Relaxed structures: Cmcm Sr3Sn2O7(100) on P4mm BaTiO3(100)

1 cell of Sr3Sn2O7(100) on 2 of BaTiO3(100), with [010] along [011]; the film is strained by −0.4% and −2.5% in the plane and +1.4% along its normal. The learned potential PET-MAD placed the film on the substrate, for up to three pairs of terminations. DFT then relaxed up to 6 Å on each side of the interface, with the rest of the substrate held and the rest of the film rigid, and the same atoms of each slab alone.

The interface (10 Ba, 58 O, 8 Sn, 12 Sr and 10 Ti atoms), relaxed in r2SCAN+rVV10:
98
Lattice="3.9762 4.0379 0 -3.9762 4.0379 0 0 0 51.84" pbc="T T F"
Ba 0.01 0.02 6.815
Ba 0.01 4.058 6.815
O -1.995 6.006 6.769
O 1.981 6.006 6.769
O -0.008 1.98 8.68
Ti -1.972 2.074 8.662
Ti 2.004 2.074 8.662
O -1.99 3.969 8.672
O 1.986 3.969 8.672
O -0.008 6.018 8.68
Ba 0.004 0.014 10.72
Ba 0.004 4.052 10.72
O -1.99 6.01 10.71
O 1.986 6.01 10.71
O 0 1.974 12.68
Ti -1.988 2.087 12.68
Ti 1.988 2.087 12.68
O -1.988 3.953 12.68
O 1.988 3.953 12.68
O 0 6.012 12.68
Ba 0 0.013 14.668
Ba 0 4.051 14.668
O -1.988 6.012 14.668
O 1.988 6.012 14.668
O 0 1.974 16.656
Ti -1.988 2.087 16.656
Ti 1.988 2.087 16.656
O -1.988 3.953 16.656
O 1.988 3.953 16.656
O 0 6.012 16.656
Ba 0 0.013 18.644
Ba 0 4.051 18.644
O -1.988 6.012 18.644
O 1.988 6.012 18.644
O 0.039 1.972 20.645
Ti -2.05 2.094 20.633
Ti 1.932 2.098 20.633
O -1.975 3.946 20.641
O 2.001 3.949 20.624
O 0.036 6.011 20.621
Ba -0.02 4.058 22.618
Ba 3.949 4.052 22.616
O -1.939 6.031 22.618
O 1.978 5.989 22.618
O 0.037 1.987 24.543
Ti -2.044 2.109 24.613
Ti 1.905 2.083 24.614
O -1.991 3.957 24.571
O 2.007 3.943 24.697
O 0.048 6.003 24.704
Sr -0.044 0.045 26.481
O -1.775 2.053 26.52
Sr -0.054 4.076 26.485
O -2.084 5.84 26.52
O 0.029 6.393 28.322
O 1.642 3.986 28.372
Sn -1.95 6.019 28.564
Sn 2.003 5.997 28.564
O -1.621 3.987 28.727
O 0.027 1.62 28.77
Sr -3.87 3.934 30.578
Sr 0.074 3.908 30.577
O 1.742 5.805 30.592
O -1.713 6.23 30.593
O 0.05 1.945 32.306
O -1.938 3.961 32.351
Sn -1.935 5.983 32.629
Sn 2.035 5.977 32.629
O 2.041 3.961 32.853
O 0.05 5.978 32.908
Sr 0.028 3.931 34.493
Sr -3.905 3.986 34.494
O -1.726 2.132 34.678
O -2.15 5.788 34.678
O 0.264 4.152 36.901
O -0.167 7.811 36.902
Sr 2.018 5.949 37.087
Sr -1.915 6.005 37.087
O 0.056 1.943 38.728
O -1.938 3.957 38.67
Sn 0.046 3.958 38.952
Sn 0.053 8.002 38.952
O 0.046 5.98 39.228
O 2.038 3.966 39.275
O -0.251 3.784 40.993
O -3.712 4.224 40.994
Sr -1.887 5.943 40.972
Sr 2.073 5.926 40.974
O 2.012 3.606 42.778
O 0.396 6.007 42.811
Sn 0.011 3.986 43.036
Sn 0.028 8.038 43.037
O -0.373 1.968 43.201
O -1.963 4.409 43.224
Sr 1.959 2.146 44.907
Sr 1.848 6.057 44.913
O 0.262 4.1 45.066
O -0.103 7.798 45.068

The strained slab of Cmcm Sr3Sn2O7(100) alone (28 O, 8 Sn and 12 Sr atoms), relaxed in r2SCAN+rVV10:
48
Lattice="3.9762 4.0379 0 -3.9762 4.0379 0 0 0 32" pbc="T T F"
O -1.729 2.085 6.723
O -2.09 5.784 6.722
Sr -0.031 0.132 6.882
Sr -0.139 4.046 6.876
O 1.617 3.992 8.588
O 0.026 6.428 8.564
Sn -1.959 6.024 8.753
Sn 2 6.01 8.753
O 0.024 1.591 9.011
O -1.59 3.993 8.98
Sr 0.086 3.914 10.817
O 1.738 5.809 10.797
O -1.724 6.248 10.796
Sr 0.104 7.965 10.818
O 0.051 1.951 12.516
O -1.938 3.967 12.561
Sn -1.935 5.989 12.838
Sn 2.035 5.983 12.838
O 2.041 3.966 13.063
O 0.051 5.984 13.117
Sr 0.029 3.937 14.703
Sr -3.905 3.992 14.704
O -1.725 2.138 14.888
O -2.15 5.794 14.888
O 0.264 4.158 17.111
O -0.167 7.817 17.112
Sr -1.914 6.011 17.297
Sr 2.018 5.955 17.297
O 0.056 1.949 18.938
O -1.938 3.963 18.88
Sn 0.047 3.964 19.161
Sn 0.054 8.008 19.161
O 0.047 5.986 19.438
O 2.038 3.971 19.484
O -0.25 3.79 21.202
O -3.712 4.23 21.204
Sr -1.887 5.949 21.182
Sr 2.074 5.932 21.184
O 2.012 3.612 22.988
O 0.396 6.013 23.021
Sn 0.011 3.991 23.246
Sn 0.029 8.044 23.247
O -0.373 1.974 23.41
O -1.963 4.415 23.434
Sr 1.959 2.152 25.117
Sr 1.848 6.063 25.123
O 0.262 4.106 25.276
O -0.103 7.804 25.278
